Relaxed structures from a DFT study of Ru(dmbd)(CO)3 adsorbed on Ru(0001) precovered with 10.1 H per nm²

They can include metastable forms and reference structures, such as a clean host or a free molecule. Learned potentials proposed many of the starting structures, and made any amorphous part.

A slab (C9H26O3Ru101), relaxed in rev-vdW-DF2 with the first 50 atoms held:
139
Lattice="13.5531 0 0 -6.7765 11.7373 0 0 0 27.5" pbc="T T F"
Ru 0 1.565 6
Ru 2.711 1.565 6
Ru 5.421 1.565 6
Ru 8.132 1.565 6
Ru 10.842 1.565 6
Ru -1.355 3.912 6
Ru 1.355 3.912 6
Ru 4.066 3.912 6
Ru 6.777 3.912 6
Ru 9.487 3.912 6
Ru -2.711 6.26 6
Ru 0 6.26 6
Ru 2.711 6.26 6
Ru 5.421 6.26 6
Ru 8.132 6.26 6
Ru -4.066 8.607 6
Ru -1.355 8.607 6
Ru 1.355 8.607 6
Ru 4.066 8.607 6
Ru 6.776 8.607 6
Ru -5.421 10.955 6
Ru -2.711 10.955 6
Ru 0 10.955 6
Ru 2.711 10.955 6
Ru 5.421 10.955 6
Ru 1.355 0.782 8.138
Ru 4.066 0.782 8.138
Ru 6.777 0.782 8.138
Ru 9.487 0.782 8.138
Ru 12.198 0.782 8.138
Ru 0 3.13 8.138
Ru 2.711 3.13 8.138
Ru 5.421 3.13 8.138
Ru 8.132 3.13 8.138
Ru 10.843 3.13 8.138
Ru -1.355 5.477 8.138
Ru 1.355 5.477 8.138
Ru 4.066 5.477 8.138
Ru 6.777 5.477 8.138
Ru 9.487 5.477 8.138
Ru -2.711 7.825 8.138
Ru 0 7.825 8.138
Ru 2.711 7.825 8.138
Ru 5.421 7.825 8.138
Ru 8.132 7.825 8.138
Ru -4.066 10.172 8.138
Ru -1.355 10.172 8.138
Ru 1.355 10.172 8.138
Ru 4.066 10.172 8.138
Ru 6.777 10.172 8.138
Ru 9.493 3.907 10.236
Ru -2.7 6.255 10.202
Ru -1.341 8.615 10.246
Ru -5.422 10.951 10.249
Ru 0.004 10.957 10.234
Ru 0.002 1.571 10.276
Ru 2.715 1.558 10.261
Ru 5.421 1.558 10.26
Ru 8.132 1.568 10.274
Ru 10.847 1.565 10.272
Ru -1.371 3.938 10.288
Ru 1.359 3.913 10.26
Ru 4.066 3.909 10.255
Ru 6.781 3.906 10.258
Ru -0.019 6.246 10.289
Ru 2.713 6.254 10.274
Ru 5.423 6.253 10.268
Ru 8.141 6.253 10.256
Ru -4.064 8.61 10.26
Ru 1.359 8.611 10.261
Ru 4.065 8.601 10.27
Ru 6.784 8.605 10.28
Ru 5.423 10.948 10.262
Ru -2.704 10.95 10.264
Ru 2.71 10.955 10.269
Ru -0.012 3.122 12.344
Ru 8.163 3.114 12.348
Ru 10.815 3.114 12.335
Ru 6.772 5.479 12.342
Ru -2.717 7.825 12.32
Ru 0.028 7.852 12.319
Ru 1.356 0.777 12.389
Ru 4.066 0.8 12.378
Ru 6.792 0.761 12.389
Ru 9.494 0.8 12.362
Ru 12.183 0.776 12.389
Ru 2.716 3.116 12.385
Ru 5.432 3.129 12.384
Ru 9.478 5.438 12.351
Ru 1.328 5.499 12.363
Ru 4.061 5.482 12.39
Ru 2.695 7.826 12.358
Ru 5.413 7.823 12.387
Ru 8.163 7.78 12.41
Ru -1.362 10.123 12.419
Ru 1.336 10.147 12.361
Ru -4.047 10.15 12.436
Ru 4.064 10.166 12.385
Ru 6.778 10.173 12.389
Ru -1.317 5.513 12.532
H 0.007 0.009 13.432
H 8.11 0.015 13.427
H 10.84 0.007 13.435
H 6.77 2.327 13.404
H 12.14 2.334 13.404
H 1.377 2.353 13.421
H 4.07 2.351 13.433
H 2.752 4.665 13.401
H 5.454 4.673 13.425
H 4.035 7.026 13.432
H 6.769 7.026 13.404
H -5.419 9.384 13.422
H 2.668 9.374 13.428
H 5.428 9.38 13.433
H -4.073 11.729 13.435
H -1.317 11.72 13.417
C -2.649 9.301 13.805
C 9.221 5.004 14.306
C -0.116 5.08 14.297
H 0.968 5.41 14.356
H 0.41 7.673 14.47
H -0.157 4.038 14.648
Ru -3.408 6.72 14.642
O 8.657 4.129 14.91
C -0.935 6.043 15.041
O -2.736 9.085 15.009
H 11.384 3.514 15.248
C -0.238 7.356 15.323
C 8.553 7.362 15.415
H -0.889 8.195 15.573
C -1.965 5.577 15.95
O 7.633 7.705 16.027
C -2.158 4.101 16.178
H 0.472 7.196 16.157
H 10.459 3.901 16.712
C -2.699 6.506 16.728
H -1.32 3.732 16.796
H -2.321 7.505 16.949
H -3.409 6.106 17.453

A slab (C9H26O3Ru101), relaxed in rev-vdW-DF2 with the first 50 atoms held:
139
Lattice="13.5531 0 0 -6.7765 11.7373 0 0 0 27.5" pbc="T T F"
Ru 0 1.565 6
Ru 2.711 1.565 6
Ru 5.421 1.565 6
Ru 8.132 1.565 6
Ru 10.842 1.565 6
Ru -1.355 3.912 6
Ru 1.355 3.912 6
Ru 4.066 3.912 6
Ru 6.777 3.912 6
Ru 9.487 3.912 6
Ru -2.711 6.26 6
Ru 0 6.26 6
Ru 2.711 6.26 6
Ru 5.421 6.26 6
Ru 8.132 6.26 6
Ru -4.066 8.607 6
Ru -1.355 8.607 6
Ru 1.355 8.607 6
Ru 4.066 8.607 6
Ru 6.776 8.607 6
Ru -5.421 10.955 6
Ru -2.711 10.955 6
Ru 0 10.955 6
Ru 2.711 10.955 6
Ru 5.421 10.955 6
Ru 1.355 0.782 8.138
Ru 4.066 0.782 8.138
Ru 6.777 0.782 8.138
Ru 9.487 0.782 8.138
Ru 12.198 0.782 8.138
Ru 0 3.13 8.138
Ru 2.711 3.13 8.138
Ru 5.421 3.13 8.138
Ru 8.132 3.13 8.138
Ru 10.843 3.13 8.138
Ru -1.355 5.477 8.138
Ru 1.355 5.477 8.138
Ru 4.066 5.477 8.138
Ru 6.777 5.477 8.138
Ru 9.487 5.477 8.138
Ru -2.711 7.825 8.138
Ru 0 7.825 8.138
Ru 2.711 7.825 8.138
Ru 5.421 7.825 8.138
Ru 8.132 7.825 8.138
Ru -4.066 10.172 8.138
Ru -1.355 10.172 8.138
Ru 1.355 10.172 8.138
Ru 4.066 10.172 8.138
Ru 6.777 10.172 8.138
Ru -2.713 6.253 10.243
Ru -4.07 8.617 10.233
Ru -1.346 8.606 10.235
Ru 6.781 8.609 10.248
Ru 0.011 1.56 10.274
Ru 2.711 1.566 10.255
Ru 5.414 1.562 10.275
Ru 8.131 1.57 10.27
Ru 10.845 1.567 10.267
Ru -1.354 3.909 10.256
Ru 1.36 3.914 10.262
Ru 4.065 3.914 10.263
Ru 6.772 3.913 10.26
Ru 9.486 3.924 10.26
Ru 0.008 6.264 10.263
Ru 2.712 6.256 10.262
Ru 5.425 6.261 10.286
Ru 8.149 6.252 10.251
Ru 1.354 8.606 10.257
Ru 4.068 8.602 10.262
Ru -2.719 10.95 10.271
Ru -5.421 10.951 10.287
Ru 0.004 10.952 10.256
Ru 2.715 10.951 10.271
Ru 5.425 10.962 10.271
Ru 8.136 3.128 12.34
Ru -1.339 5.441 12.335
Ru 6.788 5.487 12.334
Ru -2.718 7.839 12.348
Ru 5.412 7.833 12.325
Ru 4.057 10.174 12.348
Ru 1.369 0.791 12.365
Ru 4.058 0.775 12.358
Ru 6.781 0.758 12.389
Ru 9.485 0.772 12.386
Ru 12.193 0.777 12.388
Ru -0.023 3.142 12.391
Ru 2.709 3.112 12.388
Ru 5.439 3.141 12.389
Ru 10.842 3.135 12.351
Ru 1.324 5.501 12.384
Ru 4.08 5.487 12.401
Ru -0.014 7.843 12.418
Ru 2.704 7.84 12.391
Ru 8.126 7.817 12.372
Ru 6.73 10.149 12.374
Ru -4.045 10.209 12.446
Ru -1.348 10.181 12.378
Ru 1.366 10.186 12.352
Ru 9.425 5.455 12.456
H -2.708 6.233 13.281
H 0.007 0.034 13.391
H -1.367 2.367 13.427
H 1.362 2.36 13.429
H 4.062 2.352 13.417
H 6.772 2.36 13.418
H 9.494 2.366 13.409
H 2.709 4.693 13.4
H 5.429 4.709 13.436
H 4.063 7.048 13.427
H 2.716 9.368 13.433
H -1.351 11.717 13.446
H 1.341 11.733 13.444
H 4.091 11.726 13.435
H -0.016 4.691 13.453
H 1.331 7.069 13.457
C -1.392 8.604 13.76
C 7.684 8.734 14.125
O 6.681 9.328 14.53
C 8.942 5.327 14.645
Ru -4.001 8.469 14.572
C -3.917 10.497 14.567
H 7.847 5.291 14.741
H 9.351 4.325 14.849
O -1.7 8.642 14.959
H -1.912 5.752 15.134
O -3.85 11.401 15.318
C 9.576 6.356 15.505
H 6.749 6.707 15.633
C -2.583 5.993 15.974
C 8.772 7.285 16.275
C 7.297 7.074 16.511
H -2.667 5.076 16.585
H -2.101 6.765 16.579
H 6.816 8.001 16.847
C -4.15 8.448 16.785
H -3.09 8.472 17.042
H 7.185 6.319 17.307
H -4.766 9.199 17.282

A slab (C9H26O3Ru101), relaxed in rev-vdW-DF2 with the first 50 atoms held:
139
Lattice="13.5531 0 0 -6.7765 11.7373 0 0 0 27.5" pbc="T T F"
Ru 0 1.565 6
Ru 2.711 1.565 6
Ru 5.421 1.565 6
Ru 8.132 1.565 6
Ru 10.842 1.565 6
Ru -1.355 3.912 6
Ru 1.355 3.912 6
Ru 4.066 3.912 6
Ru 6.777 3.912 6
Ru 9.487 3.912 6
Ru -2.711 6.26 6
Ru 0 6.26 6
Ru 2.711 6.26 6
Ru 5.421 6.26 6
Ru 8.132 6.26 6
Ru -4.066 8.607 6
Ru -1.355 8.607 6
Ru 1.355 8.607 6
Ru 4.066 8.607 6
Ru 6.776 8.607 6
Ru -5.421 10.955 6
Ru -2.711 10.955 6
Ru 0 10.955 6
Ru 2.711 10.955 6
Ru 5.421 10.955 6
Ru 1.355 0.782 8.138
Ru 4.066 0.782 8.138
Ru 6.777 0.782 8.138
Ru 9.487 0.782 8.138
Ru 12.198 0.782 8.138
Ru 0 3.13 8.138
Ru 2.711 3.13 8.138
Ru 5.421 3.13 8.138
Ru 8.132 3.13 8.138
Ru 10.843 3.13 8.138
Ru -1.355 5.477 8.138
Ru 1.355 5.477 8.138
Ru 4.066 5.477 8.138
Ru 6.777 5.477 8.138
Ru 9.487 5.477 8.138
Ru -2.711 7.825 8.138
Ru 0 7.825 8.138
Ru 2.711 7.825 8.138
Ru 5.421 7.825 8.138
Ru 8.132 7.825 8.138
Ru -4.066 10.172 8.138
Ru -1.355 10.172 8.138
Ru 1.355 10.172 8.138
Ru 4.066 10.172 8.138
Ru 6.777 10.172 8.138
Ru -4.069 8.617 10.236
Ru -1.337 8.608 10.226
Ru 0.008 1.559 10.273
Ru 2.712 1.566 10.255
Ru 5.415 1.562 10.275
Ru 8.132 1.571 10.271
Ru 10.846 1.567 10.278
Ru -1.353 3.909 10.262
Ru 1.361 3.913 10.264
Ru 4.065 3.911 10.26
Ru 6.774 3.917 10.268
Ru 9.483 3.925 10.267
Ru -2.72 6.251 10.251
Ru 0.006 6.262 10.268
Ru 2.71 6.258 10.264
Ru 5.426 6.253 10.264
Ru 8.14 6.262 10.256
Ru 1.359 8.604 10.255
Ru 4.071 8.6 10.276
Ru 6.786 8.603 10.256
Ru -5.41 10.942 10.263
Ru -2.726 10.947 10.275
Ru 0.004 10.952 10.254
Ru 2.708 10.955 10.253
Ru 5.428 10.954 10.275
Ru 8.128 3.131 12.348
Ru -1.366 5.467 12.323
Ru 6.786 5.482 12.332
Ru -2.712 7.813 12.304
Ru 5.415 7.821 12.347
Ru 1.37 10.181 12.347
Ru 6.785 10.177 12.348
Ru 1.37 0.771 12.362
Ru 4.052 0.764 12.362
Ru 6.781 0.758 12.389
Ru 9.488 0.771 12.385
Ru 12.2 0.778 12.394
Ru -0.015 3.134 12.392
Ru 2.709 3.111 12.389
Ru 5.439 3.138 12.392
Ru 10.838 3.135 12.353
Ru 1.334 5.493 12.389
Ru 4.088 5.491 12.394
Ru 9.511 5.469 12.421
Ru -0.016 7.84 12.412
Ru 2.685 7.832 12.395
Ru 8.111 7.804 12.408
Ru -1.355 10.194 12.369
Ru 4.062 10.177 12.383
Ru -4.08 10.163 12.471
H 10.844 -0.001 13.439
H 1.369 2.345 13.424
H 4.053 2.347 13.417
H 9.47 2.341 13.401
H -1.351 2.363 13.431
H 6.772 2.354 13.424
H -0.01 4.681 13.424
H 2.716 4.692 13.4
H 5.443 4.712 13.439
H 4.054 7.032 13.424
H 2.697 9.378 13.433
H 5.383 9.433 13.378
H -6.742 11.722 13.425
H 1.338 11.725 13.438
H 1.317 7.058 13.463
H -1.369 11.724 13.451
C -1.388 8.608 13.719
C 7.702 8.159 14.436
C 9.655 5.069 14.617
Ru -3.904 8.246 14.566
C -4.055 10.289 14.597
H 10.308 4.183 14.692
H 8.618 4.771 14.817
H -1.301 6.009 14.877
O -1.702 8.696 14.918
O 6.703 8.28 15.075
O -4.081 11.155 15.393
C -3.396 6.167 15.455
C -1.926 6.052 15.788
H 7.355 5.888 15.915
H -1.785 5.09 16.314
C 9.265 6.901 16.333
H -1.541 6.855 16.421
C 7.929 6.332 16.738
C -3.881 8.166 16.813
H -2.833 8.431 16.955
H 7.3 7.088 17.219
H -4.597 8.755 17.389
H 8.131 5.529 17.468

A slab (C9H26O3Ru101), relaxed in rev-vdW-DF2 with the first 50 atoms held:
139
Lattice="13.5531 0 0 -6.7765 11.7373 0 0 0 27.5" pbc="T T F"
Ru 0 1.565 6
Ru 2.711 1.565 6
Ru 5.421 1.565 6
Ru 8.132 1.565 6
Ru 10.842 1.565 6
Ru -1.355 3.912 6
Ru 1.355 3.912 6
Ru 4.066 3.912 6
Ru 6.777 3.912 6
Ru 9.487 3.912 6
Ru -2.711 6.26 6
Ru 0 6.26 6
Ru 2.711 6.26 6
Ru 5.421 6.26 6
Ru 8.132 6.26 6
Ru -4.066 8.607 6
Ru -1.355 8.607 6
Ru 1.355 8.607 6
Ru 4.066 8.607 6
Ru 6.776 8.607 6
Ru -5.421 10.955 6
Ru -2.711 10.955 6
Ru 0 10.955 6
Ru 2.711 10.955 6
Ru 5.421 10.955 6
Ru 1.355 0.782 8.138
Ru 4.066 0.782 8.138
Ru 6.777 0.782 8.138
Ru 9.487 0.782 8.138
Ru 12.198 0.782 8.138
Ru 0 3.13 8.138
Ru 2.711 3.13 8.138
Ru 5.421 3.13 8.138
Ru 8.132 3.13 8.138
Ru 10.843 3.13 8.138
Ru -1.355 5.477 8.138
Ru 1.355 5.477 8.138
Ru 4.066 5.477 8.138
Ru 6.777 5.477 8.138
Ru 9.487 5.477 8.138
Ru -2.711 7.825 8.138
Ru 0 7.825 8.138
Ru 2.711 7.825 8.138
Ru 5.421 7.825 8.138
Ru 8.132 7.825 8.138
Ru -4.066 10.172 8.138
Ru -1.355 10.172 8.138
Ru 1.355 10.172 8.138
Ru 4.066 10.172 8.138
Ru 6.777 10.172 8.138
Ru -0.005 1.57 10.256
Ru 2.71 1.561 10.259
Ru 5.424 1.563 10.267
Ru 8.136 1.567 10.263
Ru 10.844 1.557 10.27
Ru -1.351 3.912 10.262
Ru 1.365 3.91 10.254
Ru 4.064 3.914 10.271
Ru 6.775 3.913 10.268
Ru 9.491 3.91 10.258
Ru -2.711 6.257 10.271
Ru -0.001 6.261 10.26
Ru 2.708 6.261 10.265
Ru 5.426 6.255 10.259
Ru 8.135 6.262 10.257
Ru -4.065 8.608 10.268
Ru -1.355 8.607 10.265
Ru 1.362 8.608 10.27
Ru 4.071 8.602 10.263
Ru 6.769 8.609 10.262
Ru 0 10.95 10.26
Ru -5.419 10.957 10.256
Ru -2.712 10.958 10.275
Ru 2.714 10.954 10.261
Ru 5.429 10.952 10.263
Ru 1.339 0.784 12.337
Ru 0.021 3.131 12.339
Ru 2.711 3.106 12.343
Ru 6.795 5.489 12.342
Ru 5.434 7.805 12.345
Ru 8.107 7.822 12.343
Ru 6.807 10.161 12.344
Ru 4.049 0.821 12.369
Ru 6.79 0.775 12.367
Ru 9.46 0.769 12.367
Ru 12.239 0.779 12.366
Ru 5.416 3.133 12.368
Ru 8.131 3.131 12.363
Ru 10.852 3.148 12.394
Ru -1.335 5.466 12.365
Ru 1.349 5.455 12.363
Ru 4.08 5.498 12.369
Ru 9.448 5.475 12.361
Ru -2.73 7.835 12.39
Ru 0.006 7.802 12.393
Ru 2.737 7.811 12.367
Ru -4.095 10.171 12.366
Ru -1.34 10.183 12.392
Ru 1.357 10.2 12.367
Ru 4.07 10.171 12.393
H 2.66 0.029 13.423
H 5.428 0.013 13.418
H -1.316 2.35 13.421
H 6.776 2.345 13.419
H 9.486 2.362 13.416
H 2.69 4.676 13.409
H 5.423 4.729 13.423
H 10.833 4.676 13.417
H -1.334 7.032 13.415
H 1.358 7.015 13.421
H 9.448 7.03 13.411
H -2.732 9.4 13.417
H 0.003 9.398 13.422
H 2.734 9.404 13.421
H 5.439 9.384 13.414
H 4.074 11.719 13.411
H 7.841 7.945 15.126
H 8.278 4.642 15.193
H -1.665 5.817 15.636
H -1.938 7.781 15.603
C 8.615 4.83 16.23
C 9.757 5.809 16.213
C -3.994 7.229 16.188
C 8.197 7.861 16.174
C -2.8 8.039 16.222
C -2.427 5.359 16.273
H -2.271 4.29 16.442
H -2.943 9.115 16.35
H 8.937 3.865 16.646
H 8.235 8.882 16.579
H 7.443 7.288 16.727
H 7.747 5.186 16.8
Ru -2.796 6.706 17.988
C -0.948 6.974 18.427
O 0.177 7.137 18.619
C -3.572 8.027 19.146
C 10.368 5.27 19.202
O -4.044 8.845 19.808
O 10.134 4.383 19.901

A slab (C9H26O3Ru101), relaxed in rev-vdW-DF2 with the first 50 atoms held:
139
Lattice="13.5531 0 0 -6.7765 11.7373 0 0 0 27.5" pbc="T T F"
Ru 0 1.565 6
Ru 2.711 1.565 6
Ru 5.421 1.565 6
Ru 8.132 1.565 6
Ru 10.842 1.565 6
Ru -1.355 3.912 6
Ru 1.355 3.912 6
Ru 4.066 3.912 6
Ru 6.776 3.912 6
Ru 9.487 3.912 6
Ru -2.711 6.26 6
Ru 0 6.26 6
Ru 2.711 6.26 6
Ru 5.421 6.26 6
Ru 8.132 6.26 6
Ru -4.066 8.607 6
Ru -1.355 8.607 6
Ru 1.355 8.607 6
Ru 4.066 8.607 6
Ru 6.776 8.607 6
Ru -5.421 10.955 6
Ru -2.711 10.955 6
Ru 0 10.955 6
Ru 2.711 10.955 6
Ru 5.421 10.955 6
Ru 1.355 0.782 8.138
Ru 4.066 0.782 8.138
Ru 6.776 0.782 8.138
Ru 9.487 0.782 8.138
Ru 12.198 0.782 8.138
Ru 0 3.13 8.138
Ru 2.711 3.13 8.138
Ru 5.421 3.13 8.138
Ru 8.132 3.13 8.138
Ru 10.842 3.13 8.138
Ru -1.355 5.477 8.138
Ru 1.355 5.477 8.138
Ru 4.066 5.477 8.138
Ru 6.776 5.477 8.138
Ru 9.487 5.477 8.138
Ru -2.711 7.825 8.138
Ru 0 7.825 8.138
Ru 2.711 7.825 8.138
Ru 5.421 7.825 8.138
Ru 8.132 7.825 8.138
Ru -4.066 10.172 8.138
Ru -1.355 10.172 8.138
Ru 1.355 10.172 8.138
Ru 4.066 10.172 8.138
Ru 6.776 10.172 8.138
Ru -0.005 1.57 10.256
Ru 2.71 1.561 10.259
Ru 5.423 1.563 10.267
Ru 8.136 1.567 10.263
Ru 10.844 1.557 10.27
Ru -1.351 3.912 10.262
Ru 1.365 3.909 10.254
Ru 4.064 3.914 10.272
Ru 6.775 3.912 10.268
Ru 9.491 3.91 10.258
Ru -2.711 6.257 10.271
Ru -0.001 6.261 10.26
Ru 2.708 6.26 10.265
Ru 5.425 6.255 10.259
Ru 8.135 6.261 10.256
Ru -4.065 8.607 10.268
Ru -1.355 8.607 10.266
Ru 1.361 8.608 10.271
Ru 4.071 8.602 10.263
Ru 6.769 8.609 10.262
Ru 0 10.949 10.261
Ru -5.419 10.957 10.256
Ru -2.712 10.958 10.275
Ru 2.714 10.954 10.261
Ru 5.429 10.951 10.263
Ru 1.339 0.784 12.338
Ru 0.021 3.13 12.339
Ru 2.71 3.106 12.343
Ru 6.795 5.489 12.342
Ru 5.433 7.805 12.344
Ru 8.106 7.821 12.342
Ru 6.808 10.16 12.344
Ru 4.048 0.821 12.37
Ru 6.789 0.774 12.367
Ru 9.46 0.769 12.367
Ru 12.238 0.779 12.366
Ru 5.416 3.133 12.368
Ru 8.131 3.131 12.364
Ru 10.853 3.147 12.393
Ru -1.335 5.466 12.365
Ru 1.349 5.454 12.363
Ru 4.079 5.497 12.369
Ru 9.447 5.475 12.36
Ru -2.731 7.834 12.392
Ru 0.006 7.801 12.393
Ru 2.736 7.81 12.367
Ru -4.096 10.171 12.367
Ru -1.34 10.182 12.392
Ru 1.357 10.2 12.367
Ru 4.07 10.171 12.394
H 2.66 0.03 13.422
H 5.428 0.013 13.418
H -1.316 2.35 13.421
H 6.775 2.343 13.419
H 9.488 2.36 13.415
H 2.69 4.675 13.409
H 5.423 4.729 13.423
H 10.832 4.675 13.412
H -1.334 7.033 13.419
H 1.358 7.014 13.421
H 9.443 7.031 13.412
H -2.731 9.4 13.418
H 0.003 9.397 13.422
H 2.734 9.403 13.421
H 5.439 9.384 13.414
H 4.074 11.718 13.411
H 8.278 4.266 15.182
H 7.583 7.507 15.174
H -1.757 5.715 15.602
H -2.191 7.646 15.599
C 8.622 4.457 16.217
C -2.47 5.187 16.24
C 9.681 5.525 16.201
C 9.368 6.924 16.204
C 7.958 7.443 16.215
C -3.061 7.827 16.235
H -2.225 4.133 16.391
H -3.288 8.886 16.38
H 9.028 3.512 16.603
H 7.919 8.459 16.633
H 7.74 4.731 16.812
H 7.262 6.804 16.773
Ru -2.923 6.474 17.979
C -1.098 6.886 18.4
O 0.013 7.14 18.578
C 10.377 4.99 19.172
C -3.789 7.708 19.169
O 10.226 4.075 19.858
O -4.318 8.474 19.851

A slab (H16Ru100), relaxed in rev-vdW-DF2 with the first 50 atoms held:
116
Lattice="13.5531 0 0 -6.7765 11.7373 0 0 0 27.5" pbc="T T F"
Ru 0 1.565 6
Ru 2.711 1.565 6
Ru 5.421 1.565 6
Ru 8.132 1.565 6
Ru 10.842 1.565 6
Ru -1.355 3.912 6
Ru 1.355 3.912 6
Ru 4.066 3.912 6
Ru 6.777 3.912 6
Ru 9.487 3.912 6
Ru -2.711 6.26 6
Ru 0 6.26 6
Ru 2.711 6.26 6
Ru 5.421 6.26 6
Ru 8.132 6.26 6
Ru -4.066 8.607 6
Ru -1.355 8.607 6
Ru 1.355 8.607 6
Ru 4.066 8.607 6
Ru 6.776 8.607 6
Ru -5.421 10.955 6
Ru -2.711 10.955 6
Ru 0 10.955 6
Ru 2.711 10.955 6
Ru 5.421 10.955 6
Ru 1.355 0.782 8.138
Ru 4.066 0.782 8.138
Ru 6.777 0.782 8.138
Ru 9.487 0.782 8.138
Ru 12.198 0.782 8.138
Ru 0 3.13 8.138
Ru 2.711 3.13 8.138
Ru 5.421 3.13 8.138
Ru 8.132 3.13 8.138
Ru 10.843 3.13 8.138
Ru -1.355 5.477 8.138
Ru 1.355 5.477 8.138
Ru 4.066 5.477 8.138
Ru 6.777 5.477 8.138
Ru 9.487 5.477 8.138
Ru -2.711 7.825 8.138
Ru 0 7.825 8.138
Ru 2.711 7.825 8.138
Ru 5.421 7.825 8.138
Ru 8.132 7.825 8.138
Ru -4.066 10.172 8.138
Ru -1.355 10.172 8.138
Ru 1.355 10.172 8.138
Ru 4.066 10.172 8.138
Ru 6.777 10.172 8.138
Ru -1.36 8.605 10.25
Ru 0.002 1.562 10.268
Ru 2.713 1.566 10.256
Ru 5.419 1.564 10.269
Ru 8.131 1.565 10.268
Ru 10.845 1.564 10.271
Ru -1.354 3.915 10.264
Ru 1.355 3.913 10.262
Ru 4.067 3.913 10.259
Ru 6.775 3.914 10.265
Ru 9.486 3.913 10.258
Ru -2.717 6.263 10.261
Ru -0.003 6.263 10.272
Ru 2.712 6.258 10.265
Ru 5.424 6.257 10.261
Ru 8.138 6.261 10.261
Ru -4.065 8.606 10.27
Ru 1.355 8.606 10.264
Ru 4.071 8.606 10.267
Ru 6.782 8.603 10.257
Ru -5.416 10.952 10.256
Ru -2.708 10.951 10.266
Ru -0.001 10.956 10.264
Ru 2.712 10.955 10.271
Ru 5.425 10.953 10.269
Ru -1.388 5.497 12.344
Ru 6.812 5.498 12.345
Ru 9.488 5.482 12.323
Ru -2.711 7.824 12.322
Ru -0.03 7.848 12.341
Ru 8.143 7.816 12.326
Ru -1.363 10.141 12.341
Ru -4.062 10.164 12.328
Ru 4.043 0.75 12.368
Ru 1.377 0.752 12.363
Ru 6.778 0.759 12.391
Ru 9.492 0.781 12.393
Ru 12.198 0.779 12.393
Ru -0.021 3.14 12.393
Ru 2.71 3.11 12.386
Ru 5.445 3.139 12.392
Ru 8.145 3.159 12.361
Ru 10.829 3.161 12.362
Ru 1.334 5.488 12.394
Ru 4.085 5.49 12.39
Ru 2.692 7.838 12.392
Ru 5.456 7.82 12.363
Ru 6.814 10.15 12.362
Ru 1.337 10.161 12.362
Ru 4.072 10.173 12.392
H 10.846 0 13.442
H 1.368 2.337 13.411
H 4.054 2.337 13.41
H -1.358 2.374 13.426
H 6.775 2.366 13.419
H 9.486 2.404 13.428
H -0.026 4.71 13.426
H 2.711 4.694 13.403
H 5.442 4.71 13.422
H 4.08 7.036 13.415
H 1.328 7.052 13.422
H 2.692 9.374 13.433
H 5.474 9.364 13.421
H -6.727 11.708 13.42
H -1.39 11.696 13.417
H 1.333 11.727 13.434
